Relaxed point defects in MgZrO3 (R3c)

Each is one defect in a periodic cell, named by the atoms that it adds and removes. Nearby atoms may have rearranged, and its site needn't be the most stable one. Unless it was free, the lattice is the bulk crystal's, which may come from another functional.

One Zr vacancy (Mg16O48Zr15, charge -4), loosely relaxed in r2SCAN:
79
Lattice="-5.288 -9.1591 0 -10.576 0 0 -5.288 -3.053 -9.491" pbc="T T T"
Mg -15.877 -12.205 -9.488
Mg -13.222 -7.651 -9.488
Mg -18.493 -7.628 -9.489
Mg -5.287 -3.056 -9.223
Zr -18.513 -10.677 -8.848
Zr -13.227 -10.698 -8.847
Zr -15.85 -6.107 -8.847
Zr -10.576 -6.107 -8.803
O -9.735 -10.704 -8.174
O -14.979 -4.539 -8.174
O -7.015 -3.079 -8.173
O -15.086 -10.829 -7.988
O -17.697 -8.999 -7.989
O -12.419 -8.998 -8.005
O -14.808 -7.655 -7.989
O -9.54 -7.647 -7.982
O -7.151 -6.259 -8.005
O -12.427 -6.235 -7.981
O -9.761 -4.442 -7.982
O -12.157 -3.066 -8.006
Mg -10.584 -9.348 -7.079
Mg -15.864 -9.162 -7.103
Mg -13.377 -4.483 -7.079
Mg -7.766 -4.495 -7.079
Zr -13.17 -7.632 -6.471
Zr -7.96 -7.592 -6.471
Zr -10.601 -3.101 -6.472
O -16.631 -10.547 -5.598
O -11.476 -10.304 -5.56
O -14.28 -9.133 -5.598
O -8.953 -9.145 -5.611
O -16.682 -7.804 -5.597
O -11.373 -7.691 -5.603
O -14.019 -5.996 -5.611
O -8.807 -6.006 -5.606
O -6.493 -4.791 -5.559
O -11.547 -4.628 -5.604
O -13.758 -3.232 -5.561
O -8.759 -3.184 -5.61
Mg -5.283 -6.084 -4.764
Mg -7.913 -1.545 -4.765
Mg -2.668 -1.537 -4.765
Mg -10.575 -6.109 -4.689
Zr -10.632 -9.232 -4.155
Zr -7.841 -4.594 -4.156
Zr -13.254 -4.495 -4.158
Zr -15.865 -9.161 -4.101
O -9.786 -7.488 -3.253
O -12.166 -6.1 -3.254
O -9.774 -4.736 -3.253
O -12.441 -9.295 -3.168
O -7.13 -9.305 -3.237
O -15.065 -7.494 -3.238
O -6.883 -6.13 -3.168
O -4.503 -4.738 -3.22
O -12.403 -2.901 -3.168
O -7.137 -2.893 -3.22
O -9.53 -1.526 -3.238
O -4.223 -1.535 -3.221
Mg -13.204 -7.604 -2.366
Mg -7.966 -7.636 -2.366
Mg -10.557 -3.084 -2.367
Mg -5.288 -3.055 -2.374
Zr -10.576 -6.108 -1.784
Zr -5.287 -6.135 -1.704
Zr -7.956 -1.516 -1.703
Zr -2.622 -1.514 -1.705
O -14.016 -9.001 -0.881
O -8.784 -8.998 -0.921
O -11.613 -7.629 -0.888
O -6.352 -7.641 -0.881
O -13.974 -6.216 -0.922
O -8.739 -6.247 -0.887
O -11.374 -4.449 -0.887
O -8.971 -3.113 -0.923
O -11.362 -1.685 -0.881
O -6.068 -4.443 -0.848
O -3.696 -3.037 -0.849
O -6.101 -1.686 -0.848

One Zr vacancy (Mg16O48Zr15, charge -3, atomic moments summing to 0.8 μB), loosely relaxed in r2SCAN:
79
Lattice="-5.288 -9.1591 0 -10.576 0 0 -5.288 -3.053 -9.491" pbc="T T T"
Mg -15.869 -12.201 -9.482
Mg -7.927 -7.624 -9.48
Mg -5.284 -3.042 -9.22
Zr -18.505 -10.677 -8.861
Zr -13.232 -10.697 -8.847
Zr -15.853 -6.1 -8.841
Zr -10.575 -6.091 -8.816
O -9.721 -10.702 -8.159
O -14.978 -4.532 -8.172
O -7 -3.058 -8.149
O -15.089 -10.838 -7.987
O -17.705 -8.999 -7.985
O -12.417 -9 -8.003
O -14.812 -7.667 -7.989
O -9.535 -7.63 -7.983
O -7.15 -6.257 -7.99
O -12.419 -6.249 -7.981
O -9.754 -4.437 -7.985
O -12.156 -3.068 -8.007
Mg -10.537 -9.265 -7.143
Mg -15.877 -9.181 -7.102
Mg -13.375 -4.48 -7.081
Mg -7.772 -4.482 -7.084
Zr -13.224 -7.623 -6.499
Zr -7.947 -7.584 -6.468
Zr -10.608 -3.112 -6.471
O -16.631 -10.548 -5.601
O -11.542 -10.283 -5.646
O -8.988 -9.15 -5.603
O -14.275 -9.144 -5.598
O -11.402 -7.852 -5.583
O -16.672 -7.804 -5.599
O -14.025 -5.992 -5.619
O -8.828 -6.033 -5.583
O -6.502 -4.783 -5.562
O -11.559 -4.657 -5.621
O -13.768 -3.234 -5.557
O -8.764 -3.192 -5.606
Mg -5.285 -6.074 -4.758
Mg -13.233 -1.541 -4.778
Mg -10.596 -6.116 -4.691
Mg -7.992 -1.553 -4.701
Zr -7.853 -4.611 -4.151
Zr -13.246 -4.503 -4.152
Zr -15.883 -9.149 -4.093
Zr -10.536 -9.14 -4.036
O -12.142 -6.131 -3.269
O -4.246 -1.55 -3.253
O -12.397 -9.312 -3.205
O -7.15 -9.303 -3.242
O -15.059 -7.499 -3.24
O -9.754 -7.493 -3.238
O -6.874 -6.132 -3.171
O -9.79 -4.744 -3.243
O -4.501 -4.741 -3.227
O -12.402 -2.895 -3.174
O -7.138 -2.881 -3.244
O -9.53 -1.512 -3.229
Mg -13.195 -7.616 -2.375
Mg -10.557 -3.075 -2.369
Mg -5.295 -3.07 -2.374
Mg -7.931 -7.623 -2.329
Zr -10.589 -6.068 -1.757
Zr -5.272 -6.133 -1.71
Zr -7.954 -1.525 -1.694
Zr -2.606 -1.524 -1.702
O -14.001 -9 -0.895
O -8.776 -9.007 -0.928
O -11.599 -7.634 -0.905
O -6.346 -7.633 -0.876
O -13.963 -6.217 -0.923
O -8.745 -6.245 -0.888
O -11.388 -4.433 -0.879
O -6.063 -4.439 -0.858
O -8.971 -3.11 -0.919
O -3.697 -3.034 -0.856
O -11.361 -1.679 -0.871
O -6.093 -1.682 -0.858
Mg -7.922 -4.601 -0.01

One interstitial Mg atom (Mg17O48Zr16, charge +2), loosely relaxed in r2SCAN:
81
Lattice="-5.288 -9.1591 0 -10.576 0 0 -5.288 -3.053 -9.491" pbc="T T T"
Mg -13.199 -7.636 -9.07
Zr -13.204 -10.68 -8.857
Zr -15.836 -6.107 -8.858
Zr -10.561 -6.109 -8.858
Zr -18.489 -10.684 -8.844
O -7.114 -6.278 -8.053
O -9.781 -4.421 -8.055
O -6.841 -3.04 -8.053
O -15.062 -10.805 -8.035
O -9.764 -10.815 -7.996
O -17.676 -9.017 -7.998
O -9.523 -7.656 -8.035
O -15.018 -4.435 -8.035
O -12.162 -3.063 -7.998
O -12.451 -9.05 -7.868
O -14.801 -7.574 -7.868
O -12.349 -6.278 -7.868
Mg -7.913 -4.58 -7.378
Mg -15.827 -9.15 -7.101
Mg -10.574 -9.147 -7.101
Mg -13.2 -4.6 -7.102
Zr -7.907 -7.68 -6.529
Zr -10.6 -3.037 -6.528
Zr -5.23 -3.023 -6.528
Zr -13.202 -7.633 -6.306
O -8.78 -5.975 -5.747
O -6.274 -4.633 -5.75
O -8.686 -3.137 -5.747
O -11.339 -10.582 -5.574
O -16.638 -10.536 -5.624
O -14.27 -9.163 -5.556
O -8.967 -9.159 -5.623
O -16.685 -7.771 -5.576
O -11.343 -7.794 -5.555
O -13.99 -5.941 -5.556
O -11.579 -4.546 -5.576
O -13.995 -3.203 -5.623
Mg -18.487 -10.685 -4.754
Mg -15.837 -6.109 -4.731
Mg -10.564 -6.111 -4.73
Mg -7.914 -1.523 -4.729
Zr -7.914 -4.585 -4.531
Zr -15.865 -9.179 -4.092
Zr -10.526 -9.166 -4.093
Zr -13.209 -4.548 -4.091
O -12.394 -9.344 -3.232
O -7.129 -9.31 -3.244
O -15.085 -7.473 -3.234
O -9.753 -7.479 -3.224
O -12.118 -6.077 -3.233
O -6.949 -5.952 -3.2
O -9.58 -4.725 -3.194
O -4.482 -4.722 -3.224
O -7.208 -3.064 -3.196
O -12.401 -2.891 -3.244
O -9.503 -1.536 -3.224
O -4.208 -1.535 -3.244
Mg -13.199 -7.629 -2.385
Mg -7.887 -7.633 -2.412
Mg -10.572 -3.072 -2.409
Mg -5.281 -3.03 -2.413
Mg -7.913 -4.572 -1.947
Zr -10.588 -6.149 -1.719
Zr -5.215 -6.114 -1.721
Zr -7.934 -1.469 -1.719
Zr -2.625 -1.525 -1.74
O -14.018 -8.986 -0.879
O -8.705 -8.981 -0.895
O -11.621 -7.66 -0.881
O -6.333 -7.598 -0.892
O -13.968 -6.247 -0.879
O -8.676 -6.103 -0.85
O -6.209 -4.478 -0.851
O -11.316 -4.44 -0.894
O -8.849 -3.153 -0.852
O -3.703 -3.061 -0.893
O -11.332 -1.692 -0.892
O -6.09 -1.7 -0.893
Mg -15.862 -9.152 -0.032
Mg -13.186 -4.566 -0.035
Mg -5.265 -0.017 -0.035

One interstitial Mg atom (Mg17O48Zr16, charge +1, atomic moments summing to 0.8 μB), loosely relaxed in r2SCAN:
81
Lattice="-5.288 -9.1591 0 -10.576 0 0 -5.288 -3.053 -9.491" pbc="T T T"
Mg -13.203 -7.633 -9.088
Zr -18.491 -10.686 -8.854
Zr -13.203 -10.682 -8.856
Zr -15.84 -6.104 -8.856
Zr -10.56 -6.111 -8.858
O -7.118 -6.266 -8.052
O -9.779 -4.422 -8.059
O -6.846 -3.046 -8.053
O -15.063 -10.797 -8.038
O -9.762 -10.813 -7.993
O -17.678 -9.008 -8.004
O -9.525 -7.662 -8.041
O -15.01 -4.433 -8.04
O -12.16 -3.065 -8.01
O -12.449 -9.045 -7.874
O -14.8 -7.576 -7.87
O -12.355 -6.277 -7.873
Mg -7.92 -4.579 -7.325
Mg -10.57 -9.152 -7.1
Mg -15.838 -9.147 -7.102
Mg -13.195 -4.591 -7.104
Zr -7.912 -7.668 -6.519
Zr -10.588 -3.032 -6.521
Zr -5.236 -3.033 -6.523
Zr -13.203 -7.633 -6.307
O -8.802 -5.996 -5.769
O -6.234 -4.632 -5.753
O -8.706 -3.106 -5.758
O -11.342 -10.578 -5.575
O -16.65 -10.516 -5.628
O -14.268 -9.164 -5.561
O -8.973 -9.167 -5.622
O -16.68 -7.767 -5.571
O -11.342 -7.793 -5.562
O -13.991 -5.941 -5.559
O -11.581 -4.548 -5.577
O -13.98 -3.202 -5.623
Mg -18.488 -10.683 -4.756
Mg -15.84 -6.104 -4.724
Mg -10.556 -6.106 -4.729
Mg -7.915 -1.529 -4.725
Zr -7.907 -4.583 -4.53
Zr -15.866 -9.175 -4.096
Zr -10.533 -9.166 -4.094
Zr -13.205 -4.55 -4.097
O -12.399 -9.323 -3.245
O -7.128 -9.314 -3.238
O -15.061 -7.482 -3.242
O -9.75 -7.489 -3.222
O -12.132 -6.091 -3.241
O -6.91 -5.989 -3.167
O -9.627 -4.743 -3.176
O -4.474 -4.718 -3.223
O -7.198 -3.019 -3.172
O -12.402 -2.892 -3.24
O -9.512 -1.531 -3.22
O -4.205 -1.533 -3.241
Mg -13.199 -7.634 -2.375
Mg -7.89 -7.638 -2.405
Mg -10.57 -3.071 -2.407
Mg -5.277 -3.03 -2.406
Mg -7.913 -4.581 -1.986
Zr -10.593 -6.131 -1.735
Zr -5.229 -6.123 -1.735
Zr -7.915 -1.486 -1.736
Zr -2.625 -1.528 -1.737
O -14.014 -8.988 -0.878
O -8.705 -8.988 -0.888
O -11.612 -7.661 -0.886
O -6.33 -7.613 -0.884
O -13.966 -6.25 -0.881
O -8.67 -6.107 -0.854
O -6.216 -4.468 -0.856
O -11.33 -4.434 -0.885
O -8.862 -3.17 -0.853
O -3.7 -3.065 -0.892
O -11.334 -1.69 -0.888
O -6.075 -1.693 -0.891
Mg -15.853 -9.155 -0.029
Mg -13.19 -4.574 -0.023
Mg -5.27 -0.013 -0.027

One interstitial Zr atom (Mg16O48Zr17, charge +4), loosely relaxed in r2SCAN:
81
Lattice="-5.288 -9.1591 0 -10.576 0 0 -5.288 -3.053 -9.491" pbc="T T T"
Mg -21.114 -12.197 -9.474
Mg -15.896 -12.192 -9.474
Mg -18.515 -7.677 -9.471
Zr -18.506 -10.689 -9.222
Zr -13.255 -10.586 -8.797
Zr -10.648 -6.19 -8.797
Zr -15.76 -6.129 -8.798
O -7.194 -6.104 -8.081
O -9.623 -4.459 -8.08
O -6.98 -3.18 -8.079
O -12.402 -8.965 -7.977
O -14.781 -7.679 -7.979
O -12.48 -6.26 -7.977
O -9.615 -10.852 -7.896
O -15.099 -10.845 -7.923
O -17.809 -9.151 -7.897
O -9.504 -7.656 -7.922
O -15.061 -4.407 -7.923
O -12.241 -2.906 -7.897
Mg -10.601 -9.192 -7.156
Mg -15.878 -9.127 -7.158
Mg -13.185 -4.588 -7.154
Mg -7.936 -4.583 -6.845
Mg -18.512 -10.69 -6.641
Zr -13.221 -7.634 -6.475
Zr -7.963 -7.602 -6.427
Zr -5.308 -3.098 -6.429
Zr -10.535 -3.048 -6.429
O -11.378 -10.541 -5.687
O -14.281 -9.206 -5.658
O -16.66 -7.779 -5.689
O -11.329 -7.769 -5.658
O -14.054 -5.933 -5.656
O -11.627 -4.586 -5.687
O -8.706 -5.958 -5.551
O -6.359 -4.565 -5.55
O -8.738 -3.226 -5.55
O -16.823 -10.611 -5.513
O -8.844 -9.268 -5.515
O -13.999 -3.03 -5.515
Mg -10.559 -6.074 -4.752
Mg -5.329 -6.11 -4.751
Mg -7.913 -1.561 -4.751
Zr -15.722 -9.112 -4.112
Zr -10.689 -9.062 -4.109
Zr -13.252 -4.727 -4.113
Zr -7.934 -4.582 -3.956
Zr -2.644 -1.531 -3.957
O -12.497 -9.318 -3.299
O -15.039 -7.421 -3.298
O -12.126 -6.167 -3.3
O -6.958 -9.179 -3.167
O -9.744 -7.501 -3.249
O -6.888 -6.131 -3.192
O -9.798 -4.712 -3.192
O -4.501 -4.692 -3.248
O -12.403 -3.129 -3.163
O -7.114 -2.903 -3.193
O -9.555 -1.552 -3.248
O -4.437 -1.438 -3.163
Mg -13.221 -7.635 -2.534
Mg -7.939 -7.696 -2.279
Mg -10.626 -3.02 -2.278
Mg -5.234 -3.031 -2.279
Zr -10.545 -6.077 -1.748
Zr -5.332 -6.097 -1.747
Zr -7.922 -1.573 -1.748
O -14.071 -9.013 -0.968
O -11.601 -7.683 -0.967
O -13.99 -6.211 -0.966
O -8.736 -8.971 -0.765
O -6.308 -7.587 -0.758
O -8.73 -6.264 -0.835
O -11.349 -4.49 -0.756
O -6.08 -4.432 -0.835
O -8.991 -3.052 -0.835
O -3.731 -3.087 -0.765
O -11.33 -1.69 -0.766
O -6.145 -1.673 -0.757
Zr -2.645 -1.533 -0.206
Mg -7.934 -4.582 -0.005

One interstitial Zr atom (Mg16O48Zr17, charge +3, atomic moments summing to 0.7 μB), relaxed in r2SCAN:
81
Lattice="-5.288 -9.1591 0 -10.576 0 0 -5.288 -3.053 -9.491" pbc="T T T"
Mg -21.119 -12.197 -9.461
Mg -15.898 -12.193 -9.464
Mg -18.512 -7.676 -9.46
Zr -18.509 -10.69 -9.161
Zr -13.253 -10.609 -8.79
Zr -10.632 -6.177 -8.789
Zr -15.78 -6.12 -8.789
O -7.189 -6.15 -8.103
O -9.664 -4.441 -8.101
O -6.948 -3.154 -8.106
O -12.401 -8.966 -7.986
O -14.782 -7.68 -7.986
O -12.479 -6.256 -7.983
O -15.102 -10.837 -7.917
O -9.606 -10.844 -7.858
O -17.808 -9.164 -7.858
O -9.508 -7.661 -7.917
O -15.056 -4.407 -7.915
O -12.253 -2.9 -7.858
Mg -10.602 -9.187 -7.143
Mg -15.874 -9.128 -7.146
Mg -13.19 -4.59 -7.139
Mg -7.933 -4.582 -6.944
Mg -18.508 -10.689 -6.53
Zr -13.22 -7.634 -6.488
Zr -7.958 -7.608 -6.42
Zr -10.541 -3.052 -6.423
Zr -5.3 -3.09 -6.417
O -11.396 -10.534 -5.695
O -14.271 -9.2 -5.667
O -16.645 -7.77 -5.693
O -11.339 -7.764 -5.667
O -14.054 -5.944 -5.665
O -11.625 -4.603 -5.69
O -8.718 -5.944 -5.586
O -6.363 -4.581 -5.587
O -8.72 -3.223 -5.585
O -16.79 -10.627 -5.469
O -8.851 -9.231 -5.476
O -14.023 -3.056 -5.477
Mg -10.558 -6.082 -4.754
Mg -5.324 -6.107 -4.754
Mg -7.918 -1.559 -4.755
Zr -15.72 -9.112 -4.123
Zr -10.69 -9.063 -4.121
Zr -13.25 -4.733 -4.12
Zr -7.934 -4.581 -4.006
Zr -2.638 -1.528 -3.771
O -12.508 -9.312 -3.295
O -9.749 -7.492 -3.251
O -15.027 -7.414 -3.296
O -12.126 -6.182 -3.295
O -6.931 -9.079 -3.195
O -6.883 -6.109 -3.204
O -9.781 -4.727 -3.202
O -4.506 -4.699 -3.249
O -12.332 -3.201 -3.19
O -7.135 -2.909 -3.203
O -9.544 -1.553 -3.25
O -4.533 -1.468 -3.199
Mg -13.22 -7.636 -2.5
Mg -7.943 -7.655 -2.282
Mg -5.266 -3.053 -2.283
Mg -10.589 -3.037 -2.282
Zr -10.546 -6.082 -1.746
Zr -5.328 -6.093 -1.746
Zr -7.928 -1.57 -1.746
O -14.064 -9.013 -0.942
O -11.609 -7.676 -0.943
O -13.995 -6.219 -0.941
O -8.771 -8.911 -0.784
O -6.303 -7.58 -0.765
O -8.727 -6.252 -0.838
O -11.347 -4.498 -0.762
O -6.092 -4.435 -0.836
O -8.982 -3.06 -0.837
O -3.767 -3.142 -0.781
O -11.264 -1.695 -0.782
O -6.151 -1.671 -0.765
Zr -2.646 -1.53 -0.407
Mg -7.935 -4.583 -0.004

O in place of one Mg atom (Mg15O49Zr16, charge +2, atomic moments summing to 1.7 μB), loosely relaxed in r2SCAN:
80
Lattice="-5.288 -9.1591 0 -10.576 0 0 -5.288 -3.053 -9.491" pbc="T T T"
Mg -10.642 -3.09 -9.452
Zr -13.311 -10.743 -8.751
Zr -18.552 -10.644 -8.753
Zr -15.777 -6.119 -8.759
Zr -10.576 -6.118 -8.826
O -15.123 -10.82 -7.965
O -12.43 -9.052 -8.019
O -17.665 -8.967 -8.009
O -14.805 -7.662 -7.981
O -9.503 -7.615 -7.983
O -12.425 -6.283 -7.984
O -7.105 -6.201 -8.031
O -9.819 -4.435 -7.966
O -9.736 -10.757 -7.871
O -15.022 -4.523 -7.863
O -12.185 -3.033 -7.94
O -7.023 -3.017 -7.822
Mg -15.874 -9.154 -7.076
Mg -10.587 -9.132 -7.118
Mg -13.19 -4.593 -7.088
Mg -7.968 -4.602 -7.092
Zr -5.297 -3.055 -6.589
Zr -13.211 -7.648 -6.463
Zr -7.919 -7.629 -6.493
Zr -10.591 -3.061 -6.446
O -16.667 -10.536 -5.6
O -11.356 -10.537 -5.613
O -14.279 -9.172 -5.614
O -8.962 -9.114 -5.595
O -16.65 -7.774 -5.614
O -11.367 -7.772 -5.623
O -13.967 -6.001 -5.555
O -8.713 -5.971 -5.603
O -11.622 -4.581 -5.569
O -6.327 -4.584 -5.576
O -14.032 -3.216 -5.564
O -8.781 -3.223 -5.543
Mg -18.518 -10.67 -4.806
Mg -15.833 -6.12 -4.78
Mg -7.924 -1.545 -4.792
Mg -10.562 -6.115 -4.726
Zr -10.62 -9.159 -4.162
Zr -15.878 -9.16 -4.107
Zr -7.873 -4.628 -4.131
Zr -13.193 -4.537 -4.115
O -12.435 -9.329 -3.294
O -7.172 -9.3 -3.252
O -15.06 -7.509 -3.206
O -9.853 -7.494 -3.219
O -6.868 -6.155 -3.181
O -12.15 -6.059 -3.198
O -9.728 -4.793 -3.214
O -4.479 -4.744 -3.202
O -12.391 -2.876 -3.175
O -7.141 -2.924 -3.231
O -9.559 -1.502 -3.179
O -4.274 -1.546 -3.244
Mg -10.509 -3.136 -2.466
Mg -13.178 -7.61 -2.441
Mg -8.029 -7.645 -2.443
Mg -5.318 -3.082 -2.365
Zr -5.189 -6.036 -1.791
Zr -7.885 -1.594 -1.791
Zr -2.831 -1.509 -1.832
Zr -10.564 -6.076 -1.723
O -13.611 -8.904 -0.914
O -6.277 -7.976 -0.912
O -11.639 -7.65 -0.852
O -8.675 -6.319 -0.886
O -6.081 -4.463 -0.869
O -11.337 -4.315 -0.904
O -3.697 -3.058 -0.879
O -9.031 -3.001 -0.854
O -6.068 -1.712 -0.879
O -8.757 -9.019 -0.844
O -14.014 -6.234 -0.839
O -11.386 -1.123 -0.821
O -5.537 -9.088 -0.518
Mg -7.911 -4.62 -0.003
Mg -13.176 -4.537 -0.001

O in place of one Mg atom (Mg15O49Zr16, charge -2), loosely relaxed in r2SCAN:
80
Lattice="-5.288 -9.1591 0 -10.576 0 0 -5.288 -3.053 -9.491" pbc="T T T"
Mg -18.46 -7.606 -9.458
Mg -13.196 -7.644 -9.472
Zr -18.598 -10.731 -8.865
Zr -13.115 -10.729 -8.873
Zr -10.551 -6.086 -8.864
Zr -15.796 -6.004 -8.871
O -15.03 -10.825 -7.994
O -17.719 -9.041 -7.978
O -12.428 -8.996 -7.973
O -14.822 -7.588 -7.958
O -9.517 -7.59 -7.967
O -12.384 -6.249 -7.968
O -9.753 -4.434 -7.981
O -12.156 -3.033 -7.977
O -9.735 -10.716 -7.851
O -7.068 -6.334 -7.882
O -14.985 -4.496 -7.859
O -7.027 -2.945 -7.713
Mg -15.856 -9.155 -7.149
Mg -10.576 -9.1 -7.064
Mg -13.158 -4.573 -7.075
Mg -7.913 -4.621 -7.083
Zr -5.278 -3.029 -6.597
Zr -13.227 -7.632 -6.47
Zr -7.888 -7.638 -6.467
Zr -10.542 -3.018 -6.503
O -16.642 -10.528 -5.606
O -11.329 -10.518 -5.565
O -14.26 -9.154 -5.598
O -8.979 -9.126 -5.582
O -16.627 -7.787 -5.583
O -11.376 -7.756 -5.601
O -13.982 -5.97 -5.576
O -8.706 -5.964 -5.606
O -6.323 -4.557 -5.59
O -11.604 -4.546 -5.614
O -14.014 -3.19 -5.586
O -8.765 -3.201 -5.553
Mg -18.507 -10.672 -4.773
Mg -13.185 -10.684 -4.752
Mg -15.849 -6.086 -4.743
Mg -10.558 -6.081 -4.734
Zr -10.563 -9.15 -4.091
Zr -15.858 -9.145 -4.072
Zr -13.238 -4.554 -4.108
Zr -7.882 -4.556 -4.109
O -12.404 -9.289 -3.258
O -7.17 -9.258 -3.303
O -6.861 -6.091 -3.262
O -9.748 -4.724 -3.266
O -12.415 -2.883 -3.272
O -9.491 -1.533 -3.27
O -15.044 -7.482 -3.231
O -9.787 -7.454 -3.236
O -12.166 -6.062 -3.24
O -4.487 -4.717 -3.237
O -7.114 -2.895 -3.229
O -4.244 -1.514 -3.214
Mg -10.548 -3.089 -2.476
Mg -13.171 -7.61 -2.362
Mg -7.946 -7.579 -2.37
Mg -5.28 -3.049 -2.358
Zr -2.638 -1.486 -1.781
Zr -10.569 -6.062 -1.713
Zr -5.275 -6.124 -1.712
Zr -7.932 -1.488 -1.719
O -11.073 -1.446 -1.295
O -13.819 -8.956 -0.922
O -8.744 -8.977 -0.908
O -11.577 -7.558 -0.856
O -6.444 -7.493 -0.917
O -14.002 -6.222 -0.854
O -6.069 -4.425 -0.862
O -11.359 -4.332 -0.91
O -3.697 -3.05 -0.893
O -6.074 -1.648 -0.86
O -8.77 -6.195 -0.849
O -8.92 -3.057 -0.841
O -1.414 -1.631 -0.11
Mg -10.573 -9.099 -0.002

O in place of one Mg atom (Mg15O49Zr16, charge -4), loosely relaxed in r2SCAN:
80
Lattice="-5.288 -9.1591 0 -10.576 0 0 -5.288 -3.053 -9.491" pbc="T T T"
Mg -15.83 -12.154 -9.477
Mg -13.291 -7.674 -9.486
Zr -12.812 -10.809 -8.953
Zr -10.591 -6.127 -8.894
Zr -15.893 -5.949 -8.907
Zr -18.742 -10.765 -8.789
O -10.65 -10.698 -8.46
O -14.953 -10.893 -7.995
O -17.71 -9.009 -8.042
O -12.523 -8.964 -8.012
O -9.541 -7.653 -8.001
O -14.871 -7.564 -8.018
O -12.409 -6.257 -7.99
O -7.136 -6.262 -8.013
O -9.81 -4.517 -7.974
O -12.138 -3.082 -8.024
O -14.947 -4.475 -7.948
O -7.068 -3.256 -7.886
Mg -15.827 -9.201 -7.262
Mg -10.6 -9.179 -7.155
Mg -7.993 -4.677 -7.053
O -8.877 -10.768 -6.956
Mg -13.177 -4.6 -7.048
Zr -5.265 -2.954 -6.804
Zr -10.558 -3.017 -6.558
Zr -13.256 -7.674 -6.51
Zr -7.885 -7.67 -6.523
O -16.681 -10.542 -5.662
O -11.373 -10.512 -5.634
O -14.292 -9.194 -5.635
O -16.641 -7.77 -5.625
O -11.41 -7.777 -5.629
O -13.997 -6.063 -5.571
O -8.725 -5.986 -5.638
O -11.619 -4.572 -5.615
O -6.348 -4.532 -5.63
O -8.784 -3.212 -5.575
O -14.15 -3.467 -5.49
O -8.96 -8.911 -5.405
Mg -18.646 -10.763 -5.05
Mg -5.293 -6.048 -4.788
Mg -7.933 -1.544 -4.767
Mg -10.574 -6.11 -4.739
Zr -15.899 -9.167 -4.126
Zr -10.607 -9.177 -4.123
Zr -13.238 -4.604 -4.089
Zr -7.896 -4.562 -4.149
O -12.452 -9.312 -3.258
O -7.156 -9.329 -3.301
O -6.881 -6.101 -3.338
O -9.757 -4.749 -3.263
O -12.419 -2.942 -3.296
O -7.136 -2.901 -3.251
O -4.275 -1.56 -3.295
O -9.542 -1.533 -3.261
O -15.054 -7.531 -3.243
O -9.841 -7.498 -3.226
O -12.171 -6.149 -3.234
O -4.505 -4.787 -3.196
Mg -7.994 -7.621 -2.481
Mg -10.589 -3.097 -2.406
Mg -5.295 -3.084 -2.399
Mg -13.198 -7.648 -2.325
Zr -2.633 -1.526 -1.811
Zr -5.298 -6.171 -1.74
Zr -10.577 -6.133 -1.694
Zr -7.958 -1.506 -1.724
O -6.507 -7.615 -1.214
O -11.44 -1.825 -0.972
O -8.715 -9.067 -0.891
O -13.881 -9.009 -0.894
O -14.039 -6.268 -0.852
O -8.758 -6.266 -0.877
O -11.369 -4.464 -0.889
O -6.124 -4.476 -0.887
O -8.986 -3.059 -0.89
O -3.704 -3.084 -0.912
O -6.081 -1.685 -0.895
O -11.618 -7.603 -0.821
Mg -13.187 -4.61 -0.018

O in place of one Mg atom (Mg15O49Zr16, charge +3, atomic moments summing to 0.8 μB), loosely relaxed in r2SCAN:
80
Lattice="-5.288 -9.1591 0 -10.576 0 0 -5.288 -3.053 -9.491" pbc="T T T"
Mg -18.468 -7.592 -9.489
Mg -10.654 -3.095 -9.482
Zr -18.562 -10.646 -8.763
Zr -13.394 -10.638 -8.809
Zr -15.78 -6.122 -8.76
Zr -10.575 -6.126 -8.832
O -15.162 -10.788 -7.995
O -17.683 -8.978 -7.998
O -12.432 -9.042 -8.026
O -14.806 -7.662 -7.981
O -9.508 -7.621 -7.982
O -12.431 -6.279 -7.991
O -7.109 -6.216 -8.033
O -9.827 -4.436 -7.979
O -12.185 -3.043 -7.951
O -9.745 -10.792 -7.862
O -15.057 -4.515 -7.837
O -7.093 -3.023 -7.749
Mg -15.892 -9.137 -7.062
Mg -10.589 -9.147 -7.126
Mg -7.994 -4.676 -7.088
Mg -13.187 -4.608 -7.094
Zr -7.928 -7.658 -6.487
Zr -13.209 -7.639 -6.46
Zr -10.613 -3.06 -6.476
Zr -5.222 -3.062 -6.488
O -8.694 -3.193 -5.676
O -16.651 -10.542 -5.599
O -11.364 -10.544 -5.619
O -14.28 -9.16 -5.616
O -8.969 -9.14 -5.596
O -16.656 -7.783 -5.608
O -11.365 -7.78 -5.624
O -13.955 -5.986 -5.555
O -8.707 -5.971 -5.61
O -11.607 -4.572 -5.567
O -6.307 -4.599 -5.57
O -13.996 -3.2 -5.542
Mg -18.489 -10.656 -4.781
Mg -13.21 -10.69 -4.794
Mg -15.818 -6.139 -4.779
Mg -10.549 -6.117 -4.738
Zr -10.615 -9.151 -4.154
Zr -15.866 -9.161 -4.101
Zr -7.846 -4.646 -4.124
Zr -13.173 -4.546 -4.092
O -12.437 -9.329 -3.293
O -7.157 -9.307 -3.246
O -15.061 -7.507 -3.203
O -9.844 -7.496 -3.22
O -6.865 -6.155 -3.178
O -12.14 -6.072 -3.202
O -9.718 -4.78 -3.243
O -4.466 -4.739 -3.202
O -12.387 -2.878 -3.157
O -7.139 -2.93 -3.246
O -9.546 -1.529 -3.214
O -4.267 -1.54 -3.237
Mg -8.02 -7.652 -2.465
Mg -10.501 -3.138 -2.464
Mg -13.18 -7.621 -2.432
Mg -5.313 -3.078 -2.366
Zr -5.183 -6.029 -1.79
Zr -7.885 -1.598 -1.804
Zr -2.824 -1.51 -1.824
Zr -10.595 -6.08 -1.737
O -13.691 -8.921 -0.918
O -6.262 -7.972 -0.874
O -11.646 -7.644 -0.863
O -8.664 -6.299 -0.895
O -6.085 -4.458 -0.878
O -11.337 -4.326 -0.906
O -3.697 -3.055 -0.875
O -9.038 -2.987 -0.854
O -6.076 -1.713 -0.887
O -8.745 -9.004 -0.838
O -14.015 -6.239 -0.833
O -11.4 -1.107 -0.773
O -5.535 -9.078 -0.475
Mg -7.91 -4.573 -0.01
